Relaxed structures from a DFT study of HfCp(NMe2)3 adsorbed on bare monoclinic ZrO2(-111)

They can include metastable forms and reference structures, such as a clean host or a free molecule. Learned potentials proposed many of the starting structures, and made any amorphous part.

A slab (C11H23HfN3O72Zr36), relaxed in r2SCAN+rVV10 with the first 36 atoms held:
146
Lattice="11.9703 0 0 -4.9808 11.1149 0 0 0 33" pbc="T T F"
O 8.003 3.232 5
O 2.352 6.937 5
O -3.298 10.642 5
O 10.682 0.442 5.446
O 5.032 4.147 5.446
O -0.619 7.852 5.446
O 4.436 0.532 5.537
O -1.214 4.237 5.537
O 5.106 7.942 5.537
O 8.232 0.659 5.926
Zr 9.528 2.347 5.899
O 2.582 4.364 5.926
Zr 3.877 6.052 5.899
O -3.069 8.069 5.926
Zr -1.773 9.757 5.899
O 1.8 2.027 6.142
O 8.12 5.732 6.142
O 2.47 9.437 6.142
Zr 3.832 2.599 6.155
Zr -1.819 6.304 6.155
Zr 4.501 10.009 6.155
Zr 6.307 0.128 6.431
Zr 0.589 0.353 6.428
Zr 0.657 3.833 6.431
Zr 6.909 4.058 6.428
Zr 6.976 7.538 6.431
Zr 1.258 7.763 6.428
O 5.876 2.143 6.948
O 0.226 5.848 6.948
O 6.546 9.553 6.948
O -0.562 2.257 7.149
O 5.758 5.962 7.149
O 0.108 9.667 7.149
O 8.593 3.098 7.498
O 2.943 6.803 7.498
O -2.708 10.508 7.498
O 3.759 2.965 8.137
O -1.875 6.645 8.141
O 4.445 10.348 8.13
O 6.687 0.196 8.51
O 1.052 3.923 8.518
O 7.357 7.619 8.513
O 0.253 0.31 8.734
O 6.56 4.026 8.733
O 0.915 7.696 8.74
Zr 6.215 9.474 9.042
Zr 5.519 2.088 9.065
Zr -0.095 5.763 9.059
O 4.255 0.462 9.213
O -1.391 4.179 9.214
Zr -0.27 2.296 9.285
Zr 6.045 6.004 9.332
O 4.919 7.885 9.252
Zr 0.393 9.686 9.274
Zr 8.615 3.614 9.499
Zr 2.962 7.284 9.524
Zr -2.678 11.016 9.507
O 9.746 1.73 9.586
O 4.087 5.438 9.614
O -1.571 9.123 9.565
Zr 8.448 0.14 9.723
Zr -2.848 7.531 9.748
Zr 2.821 3.826 9.802
O 1.78 1.898 10.106
O 8.104 5.594 10.078
O 2.457 9.276 10.081
O 7.319 1.998 10.236
O -4.002 9.378 10.284
O 1.643 5.674 10.355
O 4.528 2.939 10.646
O 5.258 10.401 10.634
O -1.083 6.66 10.672
O -0.257 2.777 11.315
O 0.364 10.095 11.301
O 6.091 6.5 11.368
O -2.407 11.017 11.63
O 8.917 3.655 11.661
O 3.25 7.293 11.726
O 8.089 0.084 11.793
O -3.198 7.437 11.865
O 2.514 3.783 11.957
Zr 7.668 2.061 12.322
Zr 7.726 5.512 12.346
Zr 2.056 9.251 12.344
Zr 1.434 1.82 12.373
O 6.516 3.857 12.393
Zr -3.617 9.457 12.357
Zr 2.029 5.747 12.479
O 5.711 1.468 12.622
Zr 5.186 10.765 12.595
O 0.242 0.147 12.699
Zr -1.161 6.988 12.652
O 0.888 7.558 12.737
Zr 4.546 3.257 12.755
O 0.075 5.226 12.84
O 6.436 8.903 12.828
Zr -1.196 3.538 12.898
Zr 5.037 7.368 12.946
Zr -0.551 10.948 12.872
O 9.571 1.646 13.232
O 3.96 9.258 13.201
O 3.28 1.669 13.337
O -1.767 9.052 13.284
O -2.374 5.452 13.393
O 4.02 5.402 13.474
O 0.336 2.664 13.811
O 1.015 10.123 13.79
O 6.543 6.105 13.95
H 7.561 3.368 14.547
H 6.923 1.658 14.575
H 1.763 4.308 14.718
H 2.063 6.099 14.793
N 5.479 3.179 14.928
C 6.844 2.677 15.006
H 5.449 9.663 15.139
N 4.75 7.668 15.243
H 2.612 7.672 15.271
H 6.723 8.442 15.283
H 4.866 1.196 15.372
C 2.028 5.163 15.368
Hf 5.223 5.452 15.546
H 3.623 2.43 15.639
C 5.72 8.702 15.607
H 3.345 9.218 15.591
C 4.685 2.225 15.721
C 3.461 8.144 15.761
H 7.188 2.538 16.037
H 1.155 5.304 16.021
N 3.241 4.959 16.135
H 8.195 4.547 16.354
H 7.788 7.15 16.489
H 5.73 8.9 16.684
H 4.965 2.236 16.78
H 3.37 7.949 16.838
C 7.376 5.017 16.873
C 7.173 6.404 16.963
H 2.119 3.415 17.052
C 2.82 4.217 17.323
C 6.349 4.376 17.611
C 6.017 6.625 17.741
H 6.25 3.317 17.78
H 3.654 3.74 17.828
H 2.3 4.865 18.046
H 5.585 7.573 18.012
C 5.518 5.377 18.148
H 4.659 5.233 18.779

A slab (C11H23HfN3O72Zr36), relaxed in r2SCAN+rVV10 with the first 36 atoms held:
146
Lattice="11.9703 0 0 -4.9808 11.1149 0 0 0 33" pbc="T T F"
O 8.003 3.232 5
O 2.352 6.937 5
O -3.298 10.642 5
O 10.682 0.442 5.446
O 5.032 4.147 5.446
O -0.619 7.852 5.446
O 4.436 0.532 5.537
O -1.214 4.237 5.537
O 5.106 7.942 5.537
O 8.232 0.659 5.926
Zr 9.528 2.347 5.899
O 2.582 4.364 5.926
Zr 3.877 6.052 5.899
O -3.069 8.069 5.926
Zr -1.773 9.757 5.899
O 1.8 2.027 6.142
O 8.12 5.732 6.142
O 2.47 9.437 6.142
Zr 3.832 2.599 6.155
Zr -1.819 6.304 6.155
Zr 4.501 10.009 6.155
Zr 6.307 0.128 6.431
Zr 0.589 0.353 6.428
Zr 0.657 3.833 6.431
Zr 6.909 4.058 6.428
Zr 6.976 7.538 6.431
Zr 1.258 7.763 6.428
O 5.876 2.143 6.948
O 0.226 5.848 6.948
O 6.546 9.553 6.948
O -0.562 2.257 7.149
O 5.758 5.962 7.149
O 0.108 9.667 7.149
O 8.593 3.098 7.498
O 2.943 6.803 7.498
O -2.708 10.508 7.498
O 3.779 2.954 8.132
O 4.456 10.376 8.127
O -1.886 6.689 8.15
O 6.688 0.22 8.504
O 1.042 3.906 8.512
O 7.38 7.619 8.517
O 0.247 0.293 8.746
O 6.576 4.02 8.737
O 0.909 7.723 8.738
Zr 5.538 2.061 9.041
Zr -0.145 5.798 9.071
Zr 6.244 9.464 9.06
O 4.24 0.474 9.218
O -1.403 4.172 9.173
O 4.921 7.886 9.177
Zr -0.272 2.284 9.274
Zr 6.052 6.005 9.271
Zr 0.393 9.716 9.306
Zr 8.626 3.617 9.509
Zr 2.968 7.318 9.489
Zr -2.691 10.969 9.547
O 9.747 1.729 9.603
O 4.092 5.429 9.595
O -1.55 9.132 9.613
Zr 8.46 0.134 9.721
Zr 2.796 3.844 9.726
Zr -2.83 7.552 9.834
O 2.46 9.312 10.041
O 1.793 1.859 10.087
O 8.116 5.614 10.111
O 7.296 1.978 10.283
O 1.646 5.696 10.269
O -4.003 9.375 10.339
O 4.571 2.954 10.647
O 5.215 10.344 10.64
O -1.113 6.613 10.704
O -0.238 2.834 11.288
O 6.086 6.542 11.27
O 0.425 10.25 11.317
O 8.927 3.62 11.632
O 3.266 7.346 11.628
O 8.129 0.064 11.836
O 2.45 3.785 11.811
O -2.369 10.981 11.764
O -3.104 7.545 12.011
Zr 1.447 1.844 12.316
Zr 7.765 5.543 12.34
Zr 2.012 5.775 12.333
Zr 2.117 9.245 12.289
Zr 7.704 2.066 12.352
O 0.875 7.58 12.523
O 0.192 0.188 12.581
Zr 4.519 3.368 12.6
O 6.556 3.885 12.559
Zr -3.629 9.515 12.601
Zr 5.165 10.7 12.61
Zr -1.108 6.974 12.817
Zr 5.107 7.256 12.841
O 6.386 8.939 12.79
Zr -1.187 3.525 12.893
O 0.123 5.231 12.937
O 5.802 1.593 13
Zr -0.457 11.061 12.997
O 3.326 1.828 13.235
O 3.887 5.372 13.245
O 9.557 1.674 13.28
O -2.366 5.38 13.345
O 3.974 9.152 13.346
O -1.653 9.135 13.591
O 0.36 2.635 13.79
O 6.601 6.302 13.755
O 1.104 10.034 13.759
H 1.27 6.516 14.981
H 6.572 8.216 14.966
H 1.088 8.284 15.02
H 0.566 0.526 15.093
N -3.809 9.588 15.098
N -0.728 7.199 15.216
H 8.108 7.453 15.225
H 6.25 10.463 15.204
H -0.614 5.1 15.401
C 0.718 7.349 15.446
N 4.223 0.037 15.469
H 2.389 1.142 15.536
H 6.078 1.059 15.493
H 3.839 2.113 15.484
C 7.511 8.331 15.499
C -4.688 10.681 15.526
Hf -1.718 9.216 15.692
H -2.208 5.777 15.755
C 3.415 1.192 15.893
C -1.139 5.945 15.866
C 5.564 0.261 16.042
H 1.207 10.489 15.975
H 0.975 7.311 16.511
H 7.294 8.29 16.568
H -4.731 10.785 16.616
H -0.882 5.919 16.929
H 3.41 1.297 16.98
H 5.474 0.576 17.087
H -2.925 7.09 17.716
C -2.402 8.025 17.842
H -0.271 7.406 17.971
C -1.006 8.189 17.973
C -2.988 9.302 17.999
H -4.042 9.519 18.015
C -0.732 9.551 18.166
C -1.964 10.239 18.194
H 0.247 9.978 18.305
H 2.871 0.174 18.379
